Relaxed structures: Fm-3m HfN(100) on Fm-3m Cu(111)

5 cells of HfN(100) on 9 of Cu(111), with [001] along [1-21]; the film is strained by +0.6% and −3.2% in the plane and +0.6% along its normal. The learned potential PET-MAD placed the film on the substrate, for up to three pairs of terminations. DFT then relaxed up to 6 Å on each side of the interface, with the rest of the substrate held and the rest of the film rigid, and the same atoms of each slab alone.

The interface (54 Cu, 30 Hf and 30 N atoms), relaxed in r2SCAN+rVV10:
114
Lattice="0 4.3716 0 -11.3577 -2.1858 0 0 0 38.4" pbc="T T F"
Cu -10.095 -1.462 7.082
Cu -8.833 0.724 7.082
Cu -6.309 0.724 7.082
Cu -3.785 0.724 7.082
Cu -1.261 0.724 7.082
Cu -7.571 2.909 7.082
Cu -5.047 2.909 7.082
Cu -2.523 2.909 7.082
Cu 0.001 2.909 7.082
Cu -8.834 -0.734 9.109
Cu -6.31 -0.734 9.109
Cu -10.096 1.452 9.109
Cu -7.572 1.452 9.109
Cu -5.048 1.452 9.109
Cu -2.524 1.452 9.109
Cu 0 1.452 9.109
Cu -3.786 3.638 9.109
Cu -1.262 3.638 9.109
Cu -11.353 -2.184 11.142
Cu -10.091 0.002 11.142
Cu -7.567 0.002 11.142
Cu -5.043 0.002 11.142
Cu -2.519 0.002 11.142
Cu -8.829 2.188 11.142
Cu -6.305 2.188 11.142
Cu -3.781 2.188 11.142
Cu -1.257 2.188 11.142
Cu -10.086 -1.441 13.183
Cu -8.825 0.719 13.201
Cu -6.316 0.746 13.182
Cu -3.774 0.732 13.193
Cu -1.269 0.734 13.192
Cu -7.578 2.906 13.202
Cu -5.046 2.94 13.171
Cu -2.523 2.901 13.196
Cu 0.001 2.94 13.17
Cu -11.354 -0.682 15.167
Cu -6.32 -0.702 15.19
Cu -10.074 1.482 15.194
Cu -5.038 1.503 15.17
Cu -3.754 3.638 15.229
Cu -1.286 3.64 15.22
Cu -8.807 -0.755 15.292
Cu -7.595 1.432 15.283
Cu -2.524 1.42 15.307
Cu -5.034 0.054 17.122
Cu -0.016 0.054 17.112
Cu -10.095 0.051 17.204
Cu -6.319 2.237 17.187
Cu -3.812 2.233 17.321
Cu -1.246 2.233 17.294
Cu -7.524 0.04 17.473
Cu -8.887 2.228 17.513
Cu -2.519 0.042 17.611
Hf -4.753 0.033 19.692
Hf -0.2 0.034 19.68
Hf -9.287 0.035 19.766
Hf -7.022 2.22 19.756
Hf -2.477 2.221 19.788
N -7.018 0.035 20.015
N -2.475 0.036 19.997
N -9.293 2.221 20.01
N -4.746 2.221 20.027
N -0.205 2.221 20.028
N -9.29 0.035 22.093
N -4.747 0.035 22.093
N -0.205 0.035 22.094
N -7.02 2.221 22.093
N -2.476 2.221 22.094
Hf -7.013 0.035 22.207
Hf -2.475 0.035 22.201
Hf -9.296 2.22 22.206
Hf -4.75 2.22 22.205
Hf -0.203 2.221 22.204
Hf -9.292 0.034 24.43
Hf -4.748 0.035 24.438
Hf -0.203 0.034 24.44
Hf -7.017 2.22 24.431
Hf -2.475 2.22 24.427
N -7.019 0.034 24.521
N -2.475 0.034 24.516
N -9.29 2.22 24.52
N -4.746 2.221 24.522
N -0.204 2.22 24.522
N -9.29 0.035 26.75
Hf -7.018 0.035 26.75
N -4.747 0.035 26.75
Hf -2.475 0.035 26.75
N -0.203 0.035 26.75
Hf -9.29 2.221 26.75
N -7.018 2.221 26.75
Hf -4.747 2.221 26.75
N -2.475 2.221 26.75
Hf -0.203 2.221 26.75
Hf -9.289 0.034 29.01
N -7.016 0.034 29.024
Hf -4.746 0.034 29.01
N -2.473 0.034 29.024
Hf -0.203 0.034 29.01
N -9.288 2.22 29.024
Hf -7.017 2.22 29.01
N -4.745 2.22 29.024
Hf -2.474 2.22 29.01
N -0.202 2.22 29.024
Hf -7.015 0.035 31.177
Hf -2.472 0.035 31.177
Hf -9.287 2.221 31.177
Hf -4.744 2.221 31.177
Hf -0.2 2.221 31.177
N -9.287 0.035 31.395
N -4.744 0.035 31.395
N -0.201 0.035 31.395
N -7.016 2.221 31.395
N -2.472 2.221 31.395

The strained slab of Fm-3m HfN(100) alone (30 Hf and 30 N atoms), relaxed in r2SCAN+rVV10:
60
Lattice="0 4.3716 0 -11.3577 -2.1858 0 0 0 25.6" pbc="T T F"
N -7.018 0.031 7.061
N -2.475 0.031 7.06
N -9.29 2.217 7.061
N -4.747 2.217 7.061
N -0.203 2.217 7.061
Hf -9.289 0.031 7.234
Hf -4.746 0.031 7.234
Hf -0.203 0.031 7.234
Hf -7.018 2.217 7.234
Hf -2.475 2.217 7.234
N -9.29 0.031 9.351
Hf -7.018 0.031 9.44
N -4.747 0.032 9.351
Hf -2.475 0.032 9.44
N -0.203 0.032 9.351
Hf -9.289 2.217 9.44
N -7.017 2.217 9.351
Hf -4.746 2.217 9.44
N -2.474 2.217 9.351
Hf -0.203 2.217 9.44
Hf -9.289 0.032 11.612
Hf -4.745 0.032 11.612
Hf -0.203 0.032 11.612
Hf -7.018 2.218 11.612
Hf -2.474 2.218 11.612
N -7.017 0.032 11.722
N -2.474 0.032 11.722
N -9.289 2.218 11.722
N -4.746 2.218 11.722
N -0.203 2.218 11.722
N -9.288 0.032 13.929
Hf -7.017 0.032 13.929
N -4.745 0.032 13.929
Hf -2.474 0.032 13.929
N -0.202 0.032 13.929
Hf -9.288 2.218 13.929
N -7.017 2.218 13.929
Hf -4.745 2.218 13.929
N -2.474 2.218 13.929
Hf -0.202 2.218 13.929
Hf -9.288 0.031 16.189
N -7.015 0.031 16.204
Hf -4.745 0.031 16.189
N -2.472 0.031 16.204
Hf -0.202 0.031 16.189
N -9.287 2.217 16.204
Hf -7.016 2.217 16.189
N -4.744 2.217 16.204
Hf -2.473 2.217 16.189
N -0.201 2.217 16.204
Hf -7.014 0.032 18.356
Hf -2.471 0.032 18.356
Hf -9.285 2.218 18.356
Hf -4.742 2.218 18.356
Hf -0.199 2.218 18.356
N -9.286 0.032 18.575
N -4.743 0.032 18.575
N -0.2 0.032 18.575
N -7.014 2.218 18.575
N -2.471 2.218 18.575
